Relaxed structures from a DFT study of Mo(NH2)Br2 adsorbed on Mo/N-terminated β-Mo2N(001)

They can include metastable forms and reference structures, such as a clean host or a free molecule. Learned potentials proposed many of the starting structures, and made any amorphous part.

A slab (Br2H2Mo73N37), relaxed in rev-vdW-DF2 with the first 72 atoms held:
114
Lattice="12.0037 0 0 -3.0009 9.0027 0 0 0 25" pbc="T T F"
Mo 1.511 1.5 6
Mo 7.512 1.5 6
Mo -1.49 4.501 6
Mo 4.511 4.501 6
Mo 1.51 7.502 6
Mo 7.512 7.502 6
N 0.01 0 6.094
N 6.012 0 6.094
N 3.011 3.001 6.094
N 9.013 3.001 6.094
N 0.01 6.002 6.094
N 6.012 6.002 6.094
Mo 4.511 1.5 6.188
Mo 10.513 1.5 6.188
Mo 1.511 4.501 6.188
Mo 7.512 4.501 6.188
Mo -1.49 7.502 6.188
Mo 4.511 7.502 6.188
Mo 3.011 0 7.997
Mo 9.013 0 7.997
Mo 0.01 3.001 7.997
Mo 6.012 3.001 7.997
Mo 3.011 6.002 7.997
Mo 9.013 6.002 7.997
N 1.511 1.5 8.091
N 7.512 1.5 8.091
N -1.49 4.501 8.091
N 4.511 4.501 8.091
N 1.51 7.502 8.091
N 7.512 7.502 8.091
Mo 0.01 0 8.185
Mo 6.012 0 8.185
Mo 3.011 3.001 8.185
Mo 9.013 3.001 8.185
Mo 0.01 6.002 8.185
Mo 6.012 6.002 8.185
Mo 4.511 1.5 9.993
Mo 10.513 1.5 9.993
Mo 1.511 4.501 9.993
Mo 7.512 4.501 9.993
Mo -1.49 7.502 9.993
Mo 4.511 7.502 9.993
N 3.011 0 10.088
N 9.013 0 10.088
N 0.01 3.001 10.088
N 6.012 3.001 10.088
N 3.011 6.002 10.088
N 9.013 6.002 10.088
Mo 1.511 1.5 10.182
Mo 7.512 1.5 10.182
Mo -1.49 4.501 10.182
Mo 4.511 4.501 10.182
Mo 1.51 7.502 10.182
Mo 7.512 7.502 10.182
Mo 0.01 0 11.99
Mo 6.012 0 11.99
Mo 3.011 3.001 11.99
Mo 9.013 3.001 11.99
Mo 0.01 6.002 11.99
Mo 6.012 6.002 11.99
N 4.511 1.5 12.084
N 10.513 1.5 12.084
N 1.511 4.501 12.084
N 7.512 4.501 12.084
N -1.49 7.502 12.084
N 4.511 7.502 12.084
Mo 3.011 0 12.178
Mo 9.013 0 12.178
Mo 0.01 3.001 12.178
Mo 6.012 3.001 12.178
Mo 3.011 6.002 12.178
Mo 9.013 6.002 12.178
N 3.026 2.976 14.046
N 8.992 3.023 14.028
N 3.011 8.997 14.043
N 0.001 0.002 14.068
Mo 7.516 1.515 14.144
Mo -1.481 4.502 14.102
Mo 4.52 4.496 14.15
N 0.027 5.986 14.072
N 6.005 6.004 14.052
Mo 1.505 7.473 14.15
Mo 7.49 7.528 14.146
Mo 1.496 1.502 14.153
Mo 10.521 1.501 14.236
Mo -1.49 7.478 14.234
Mo 4.574 1.545 14.251
Mo 1.501 4.478 14.258
Mo 7.474 4.454 14.252
Mo 4.499 7.488 14.254
Mo 3.031 0.017 16.01
Mo 9.061 0.043 16.012
Mo -0.006 2.981 15.973
Mo 3.015 3.049 16.034
Mo 5.997 3.007 15.975
Mo 3.016 6.003 15.98
Mo 5.969 5.992 16.044
Mo 8.98 5.979 16.005
Mo 3.043 8.99 16.033
Mo 9.061 2.885 16.062
Mo -2.866 8.878 16.112
N -1.486 4.463 16.187
Mo -0.13 6.158 16.221
N 7.466 7.504 16.25
N 1.518 1.542 16.277
N 7.459 1.508 16.284
N 1.586 7.481 16.288
N 4.511 4.498 16.354
Mo -1.375 7.418 17.87
Br 10.097 1.562 18.158
N -0.007 8.924 18.173
H 2.671 0.794 18.607
H 0.912 8.677 18.559
Br 8.88 5.806 18.672

A slab (Br2H2Mo73N37), relaxed in rev-vdW-DF2 with the first 72 atoms held:
114
Lattice="12.0037 0 0 -3.0009 9.0027 0 0 0 25" pbc="T T F"
Mo 1.511 1.5 6
Mo 7.512 1.5 6
Mo -1.49 4.501 6
Mo 4.511 4.501 6
Mo 1.51 7.502 6
Mo 7.512 7.502 6
N 0.01 0 6.094
N 6.012 0 6.094
N 3.011 3.001 6.094
N 9.013 3.001 6.094
N 0.01 6.002 6.094
N 6.012 6.002 6.094
Mo 4.511 1.5 6.188
Mo 10.513 1.5 6.188
Mo 1.511 4.501 6.188
Mo 7.512 4.501 6.188
Mo -1.49 7.502 6.188
Mo 4.511 7.502 6.188
Mo 3.011 0 7.997
Mo 9.013 0 7.997
Mo 0.01 3.001 7.997
Mo 6.012 3.001 7.997
Mo 3.011 6.002 7.997
Mo 9.013 6.002 7.997
N 1.511 1.5 8.091
N 7.512 1.5 8.091
N -1.49 4.501 8.091
N 4.511 4.501 8.091
N 1.51 7.502 8.091
N 7.512 7.502 8.091
Mo 0.01 0 8.185
Mo 6.012 0 8.185
Mo 3.011 3.001 8.185
Mo 9.013 3.001 8.185
Mo 0.01 6.002 8.185
Mo 6.012 6.002 8.185
Mo 4.511 1.5 9.993
Mo 10.513 1.5 9.993
Mo 1.511 4.501 9.993
Mo 7.512 4.501 9.993
Mo -1.49 7.502 9.993
Mo 4.511 7.502 9.993
N 3.011 0 10.088
N 9.013 0 10.088
N 0.01 3.001 10.088
N 6.012 3.001 10.088
N 3.011 6.002 10.088
N 9.013 6.002 10.088
Mo 1.511 1.5 10.182
Mo 7.512 1.5 10.182
Mo -1.49 4.501 10.182
Mo 4.511 4.501 10.182
Mo 1.51 7.502 10.182
Mo 7.512 7.502 10.182
Mo 0.01 0 11.99
Mo 6.012 0 11.99
Mo 3.011 3.001 11.99
Mo 9.013 3.001 11.99
Mo 0.01 6.002 11.99
Mo 6.012 6.002 11.99
N 4.511 1.5 12.084
N 10.513 1.5 12.084
N 1.511 4.501 12.084
N 7.512 4.501 12.084
N -1.49 7.502 12.084
N 4.511 7.502 12.084
Mo 3.011 0 12.178
Mo 9.013 0 12.178
Mo 0.01 3.001 12.178
Mo 6.012 3.001 12.178
Mo 3.011 6.002 12.178
Mo 9.013 6.002 12.178
N 6.014 0.001 14.013
N 3.014 3.012 14.031
N 6.027 5.989 14.042
N 0.012 0.01 14.068
Mo 7.526 1.46 14.091
N 9.007 3.003 14.054
Mo 4.482 4.517 14.058
N 0.004 6.016 14.064
Mo 1.553 1.497 14.155
Mo 4.499 1.482 14.237
Mo -1.507 4.525 14.177
Mo 7.584 4.564 14.235
Mo -1.52 7.479 14.227
Mo 4.503 7.483 14.249
Mo 7.544 7.481 14.169
Mo 1.5 7.559 14.164
Mo 10.518 1.486 14.267
Mo 1.492 4.535 14.251
Mo -0.014 2.999 15.971
Mo 3.014 5.986 15.963
Mo 5.988 6.04 16.035
Mo 9.002 5.992 15.993
Mo 6.033 8.997 15.969
Mo 3.056 0.046 16.091
Mo 5.985 0.004 16.114
Mo 2.987 2.963 16.086
Mo 9.05 2.98 16.051
Mo -0.076 6.045 16.081
Mo -2.957 8.934 16.086
N 7.583 1.471 16.224
N 4.518 4.543 16.181
N 1.443 1.514 16.251
Mo 5.895 2.881 16.279
N 10.495 4.495 16.34
N 1.526 7.446 16.273
N 7.508 7.483 16.334
Mo 4.754 1.783 17.929
Br -1.312 7.652 18.124
N 6.009 0.15 18.266
H 6.943 0.343 18.648
Br 2.934 3.377 18.725
H 2.612 8.342 18.754

A slab (Br2H2Mo73N37), relaxed in rev-vdW-DF2 with the first 72 atoms held:
114
Lattice="12.0037 0 0 -3.0009 9.0027 0 0 0 25" pbc="T T F"
Mo 1.511 1.5 6
Mo 7.512 1.5 6
Mo -1.49 4.501 6
Mo 4.511 4.501 6
Mo 1.51 7.502 6
Mo 7.512 7.502 6
N 0.01 0 6.094
N 6.012 0 6.094
N 3.011 3.001 6.094
N 9.013 3.001 6.094
N 0.01 6.002 6.094
N 6.012 6.002 6.094
Mo 4.511 1.5 6.188
Mo 10.513 1.5 6.188
Mo 1.511 4.501 6.188
Mo 7.512 4.501 6.188
Mo -1.49 7.502 6.188
Mo 4.511 7.502 6.188
Mo 3.011 0 7.997
Mo 9.013 0 7.997
Mo 0.01 3.001 7.997
Mo 6.012 3.001 7.997
Mo 3.011 6.002 7.997
Mo 9.013 6.002 7.997
N 1.511 1.5 8.091
N 7.512 1.5 8.091
N -1.49 4.501 8.091
N 4.511 4.501 8.091
N 1.51 7.502 8.091
N 7.512 7.502 8.091
Mo 0.01 0 8.185
Mo 6.012 0 8.185
Mo 3.011 3.001 8.185
Mo 9.013 3.001 8.185
Mo 0.01 6.002 8.185
Mo 6.012 6.002 8.185
Mo 4.511 1.5 9.993
Mo 10.513 1.5 9.993
Mo 1.511 4.501 9.993
Mo 7.512 4.501 9.993
Mo -1.49 7.502 9.993
Mo 4.511 7.502 9.993
N 3.011 0 10.088
N 9.013 0 10.088
N 0.01 3.001 10.088
N 6.012 3.001 10.088
N 3.011 6.002 10.088
N 9.013 6.002 10.088
Mo 1.511 1.5 10.182
Mo 7.512 1.5 10.182
Mo -1.49 4.501 10.182
Mo 4.511 4.501 10.182
Mo 1.51 7.502 10.182
Mo 7.512 7.502 10.182
Mo 0.01 0 11.99
Mo 6.012 0 11.99
Mo 3.011 3.001 11.99
Mo 9.013 3.001 11.99
Mo 0.01 6.002 11.99
Mo 6.012 6.002 11.99
N 4.511 1.5 12.084
N 10.513 1.5 12.084
N 1.511 4.501 12.084
N 7.512 4.501 12.084
N -1.49 7.502 12.084
N 4.511 7.502 12.084
Mo 3.011 0 12.178
Mo 9.013 0 12.178
Mo 0.01 3.001 12.178
Mo 6.012 3.001 12.178
Mo 3.011 6.002 12.178
Mo 9.013 6.002 12.178
N 3.017 2.999 14.031
N 0.008 6.009 14.029
N 3.027 8.993 14.048
N 0.002 0.018 14.058
N 9.019 3.004 14.063
Mo 4.519 4.478 14.063
N 6.013 6.002 14.052
Mo 1.489 7.504 14.071
Mo 1.519 1.533 14.163
Mo 7.529 1.486 14.169
Mo -1.468 4.514 14.161
Mo 1.514 4.504 14.225
Mo 4.564 7.545 14.241
Mo 7.491 7.514 14.165
Mo 4.515 1.471 14.253
Mo 10.486 1.482 14.264
Mo 7.507 4.494 14.269
Mo -1.487 7.537 14.255
Mo 6.029 0.025 16.044
Mo 6.016 3.002 15.971
Mo 8.988 5.998 15.975
Mo 0.012 8.991 15.971
Mo 6.006 8.998 15.99
Mo 9.01 8.964 16.048
Mo 2.987 2.986 16.088
Mo 8.971 2.996 16.057
Mo 0.065 3.066 16.133
Mo 0.01 5.985 16.086
Mo 6.045 6.019 16.055
N 4.574 4.492 16.18
Mo 2.894 5.876 16.218
N 1.523 7.553 16.198
N 1.504 1.441 16.292
N 10.444 4.514 16.277
N 7.524 1.491 16.364
N 7.505 7.518 16.364
Mo 1.709 4.688 17.962
N 0.135 3.144 18.227
H 0.463 2.292 18.695
Br 3.378 2.906 18.719
H -0.714 3.48 18.694
Br -0.07 6.366 18.722

A slab (Br2H2Mo73N37), relaxed in rev-vdW-DF2 with the first 72 atoms held:
114
Lattice="12.0037 0 0 -3.0009 9.0027 0 0 0 25" pbc="T T F"
Mo 1.511 1.5 6
Mo 7.512 1.5 6
Mo -1.49 4.501 6
Mo 4.511 4.501 6
Mo 1.51 7.502 6
Mo 7.512 7.502 6
N 0.01 0 6.094
N 6.012 0 6.094
N 3.011 3.001 6.094
N 9.013 3.001 6.094
N 0.01 6.002 6.094
N 6.012 6.002 6.094
Mo 4.511 1.5 6.188
Mo 10.513 1.5 6.188
Mo 1.511 4.501 6.188
Mo 7.512 4.501 6.188
Mo -1.49 7.502 6.188
Mo 4.511 7.502 6.188
Mo 3.011 0 7.997
Mo 9.013 0 7.997
Mo 0.01 3.001 7.997
Mo 6.012 3.001 7.997
Mo 3.011 6.002 7.997
Mo 9.013 6.002 7.997
N 1.511 1.5 8.091
N 7.512 1.5 8.091
N -1.49 4.501 8.091
N 4.511 4.501 8.091
N 1.51 7.502 8.091
N 7.512 7.502 8.091
Mo 0.01 0 8.185
Mo 6.012 0 8.185
Mo 3.011 3.001 8.185
Mo 9.013 3.001 8.185
Mo 0.01 6.002 8.185
Mo 6.012 6.002 8.185
Mo 4.511 1.5 9.993
Mo 10.513 1.5 9.993
Mo 1.511 4.501 9.993
Mo 7.512 4.501 9.993
Mo -1.49 7.502 9.993
Mo 4.511 7.502 9.993
N 3.011 0 10.088
N 9.013 0 10.088
N 0.01 3.001 10.088
N 6.012 3.001 10.088
N 3.011 6.002 10.088
N 9.013 6.002 10.088
Mo 1.511 1.5 10.182
Mo 7.512 1.5 10.182
Mo -1.49 4.501 10.182
Mo 4.511 4.501 10.182
Mo 1.51 7.502 10.182
Mo 7.512 7.502 10.182
Mo 0.01 0 11.99
Mo 6.012 0 11.99
Mo 3.011 3.001 11.99
Mo 9.013 3.001 11.99
Mo 0.01 6.002 11.99
Mo 6.012 6.002 11.99
N 4.511 1.5 12.084
N 10.513 1.5 12.084
N 1.511 4.501 12.084
N 7.512 4.501 12.084
N -1.49 7.502 12.084
N 4.511 7.502 12.084
Mo 3.011 0 12.178
Mo 9.013 0 12.178
Mo 0.01 3.001 12.178
Mo 6.012 3.001 12.178
Mo 3.011 6.002 12.178
Mo 9.013 6.002 12.178
Mo 7.431 1.581 13.946
N 6.008 0.009 14.038
N 9.02 2.993 14.045
N -2.981 8.981 14.012
N 3.007 2.995 14.069
N 0.025 5.99 14.075
N 6.013 5.995 14.071
Mo 7.536 7.49 14.149
Mo 1.486 1.471 14.175
Mo 10.588 1.521 14.248
Mo -1.461 4.434 14.179
Mo 4.491 4.528 14.189
Mo 4.458 7.432 14.237
Mo 1.532 7.498 14.178
Mo 4.517 1.496 14.264
Mo 1.515 4.483 14.276
Mo 7.526 4.487 14.27
Mo -1.486 7.503 14.279
Mo 8.924 0.108 15.855
Mo 3.011 0.007 15.98
Mo 0.067 2.993 15.993
Mo 6.019 3.024 15.962
Mo 9.098 5.895 15.974
Mo 3.073 6.047 16.035
Mo 0.004 0.014 16.136
N 7.43 1.554 16.07
Mo 3.055 2.97 16.06
Mo 9.074 2.991 16.113
Mo 6.023 5.947 16.104
Mo -0.002 5.993 16.063
Mo 2.982 8.902 16.074
N 1.537 1.492 16.34
N 7.69 7.254 16.33
N 1.449 7.473 16.324
N -1.403 4.435 16.373
N 4.487 4.482 16.371
Mo 6.576 8.27 17.796
N 8.595 8.875 18.24
Br 3.958 7.697 18.341
Br 9.226 2.042 18.656
H 9.125 8.138 18.717
H 11.669 0.732 18.793

A slab (Br2H2Mo73N37, net moment 1.4 μB), relaxed in rev-vdW-DF2 with the first 72 atoms held:
114
Lattice="12.0037 0 0 -3.0009 9.0027 0 0 0 25" pbc="T T F"
Mo 1.511 1.5 6
Mo 7.512 1.5 6
Mo -1.49 4.501 6
Mo 4.511 4.501 6
Mo 1.51 7.502 6
Mo 7.512 7.502 6
N 0.01 0 6.094
N 6.012 0 6.094
N 3.011 3.001 6.094
N 9.013 3.001 6.094
N 0.01 6.002 6.094
N 6.012 6.002 6.094
Mo 4.511 1.5 6.188
Mo 10.513 1.5 6.188
Mo 1.511 4.501 6.188
Mo 7.512 4.501 6.188
Mo -1.49 7.502 6.188
Mo 4.511 7.502 6.188
Mo 3.011 0 7.997
Mo 9.013 0 7.997
Mo 0.01 3.001 7.997
Mo 6.012 3.001 7.997
Mo 3.011 6.002 7.997
Mo 9.013 6.002 7.997
N 1.511 1.5 8.091
N 7.512 1.5 8.091
N -1.49 4.501 8.091
N 4.511 4.501 8.091
N 1.51 7.502 8.091
N 7.512 7.502 8.091
Mo 0.01 0 8.185
Mo 6.012 0 8.185
Mo 3.011 3.001 8.185
Mo 9.013 3.001 8.185
Mo 0.01 6.002 8.185
Mo 6.012 6.002 8.185
Mo 4.511 1.5 9.993
Mo 10.513 1.5 9.993
Mo 1.511 4.501 9.993
Mo 7.512 4.501 9.993
Mo -1.49 7.502 9.993
Mo 4.511 7.502 9.993
N 3.011 0 10.088
N 9.013 0 10.088
N 0.01 3.001 10.088
N 6.012 3.001 10.088
N 3.011 6.002 10.088
N 9.013 6.002 10.088
Mo 1.511 1.5 10.182
Mo 7.512 1.5 10.182
Mo -1.49 4.501 10.182
Mo 4.511 4.501 10.182
Mo 1.51 7.502 10.182
Mo 7.512 7.502 10.182
Mo 0.01 0 11.99
Mo 6.012 0 11.99
Mo 3.011 3.001 11.99
Mo 9.013 3.001 11.99
Mo 0.01 6.002 11.99
Mo 6.012 6.002 11.99
N 4.511 1.5 12.084
N 10.513 1.5 12.084
N 1.511 4.501 12.084
N 7.512 4.501 12.084
N -1.49 7.502 12.084
N 4.511 7.502 12.084
Mo 3.011 0 12.178
Mo 9.013 0 12.178
Mo 0.01 3.001 12.178
Mo 6.012 3.001 12.178
Mo 3.011 6.002 12.178
Mo 9.013 6.002 12.178
N -0.005 0.015 14.047
N 0.007 6.005 14.042
N 3.023 8.988 14.05
Mo 1.52 1.516 14.143
N 3.017 2.993 14.063
N 9.013 3.005 14.055
Mo -1.469 4.516 14.146
Mo 4.507 4.483 14.142
N 6.01 6.001 14.051
Mo 1.499 7.475 14.147
Mo 7.522 1.493 14.16
Mo 1.506 4.503 14.238
Mo 7.498 7.512 14.157
Mo 4.508 1.486 14.252
Mo 10.473 1.473 14.252
Mo 7.512 4.502 14.259
Mo -1.494 7.523 14.256
Mo 4.546 7.533 14.253
Mo 3.015 0.014 15.968
Mo 6.008 0.044 16.042
Mo 0.006 3.001 16.048
Mo 6.011 2.997 15.983
Mo 3.023 5.995 16.049
Mo 6.045 6.005 16.046
Mo 8.996 6.003 15.968
Mo -2.985 8.973 16.037
Mo 6.012 9 15.974
Mo 8.972 2.994 16.05
Mo 2.923 3.076 16.12
N 10.446 4.523 16.247
Mo 0.093 5.93 16.165
N 1.518 1.457 16.266
N 4.57 4.476 16.254
N 7.504 7.517 16.349
N 1.509 7.558 16.252
N 7.521 1.488 16.351
Mo 1.511 4.507 17.992
N 0.021 6.007 18.292
Br -0.157 2.73 18.694
H -0.858 5.708 18.729
Br 3.306 6.153 18.693
H 0.328 6.885 18.727
